CdAl4Sb4O (R3m)

CdAl4Sb4O was built from CdAl4Sb4S (R3m; itself a constructed crystal) by replacing S by O.

Method
Structure relaxed by HSE06 in the program VASP. Also run on that structure: mTASK (VASP). Relaxed separately: r2SCAN (VASP) and the machine-learned potential SevenNet-0.

Computing times, on virtual CPUs of a shared Intel Xeon server
Method | k-points | One run
HSE06 (VASP) | 4×4×4 | 17 min on 16 CPUs
r2SCAN (VASP) | 6×6×6 | 3.6 min on 2 CPUs
mTASK (VASP) | 6×6×6 | 6.3 min on 1 CPU
SevenNet-0 | n/a | under 1 s on 1 CPU
One run is the wall time to compute the 10-atom cell from scratch, at fixed geometry with those k-points, plus any analysis of its bands, orbitals and charges, which differs between methods. Semilocal runs correct the energies, forces and stresses of HSE06 (VASP) for a coarse k-mesh, and a single run's time leaves them out.

A machine-learned potential finds that this structure, once disturbed, distorts and gains at least 19 meV per atom. Spin-orbit coupling is left out of the properties listed below, though the crystal holds Sb. mTASK is a more strongly nonlocal form of the meta-GGA TASK, made for the gaps of low-dimensional materials. The HSE06 k-mesh is coarse, which can put its gap about 0.05 eV off.

Structure
data_CdAl4Sb4O
_symmetry_space_group_name_H-M 'R3m'
_symmetry_Int_Tables_number 160
_cell_length_a 4.29
_cell_length_b 4.29
_cell_length_c 50.445
_cell_angle_alpha 90
_cell_angle_beta 90
_cell_angle_gamma 120
loop_
_atom_site_label
_atom_site_fract_x
_atom_site_fract_y
_atom_site_fract_z
Al1 0 0 0.1962
Al2 0 0 0.3866
Al3 0 0 0.6008
Al4 0 0 0.7918
O1 0 0 0.352
Cd1 0 0 0.0066
Sb1 0 0 0.1434
Sb2 0 0 0.5479
Sb3 0 0 0.739
Sb4 0 0 0.952

Cd has 3 O at 2.55 and 1 Sb at 2.76 Å.

Stability
At 0 K, SevenNet-0 finds it unstable, with imaginary vibration at the zone centre (down to 59i cm⁻¹).

Properties
Property | HSE06 | r2SCAN | SevenNet-0 | mTASK
Band gap (eV) | 0.54 | 0.25 | n/a | 1.00
Formation energy (eV/atom) | −0.473 | −0.477 | −0.389 | n/a
Volume per atom (Å³) | 26.80 | 26.92 | 27.69 | n/a
Harmonic-mean electron mass (m_e) | 0.114 | n/a | n/a | 0.189
Harmonic-mean hole mass (m_e) | 0.22 | n/a | n/a | 0.28

In HSE06 the gap is direct; the valence edge is mainly Sb p. mBJ in the program VASP has no result, as it failed a test of convergence.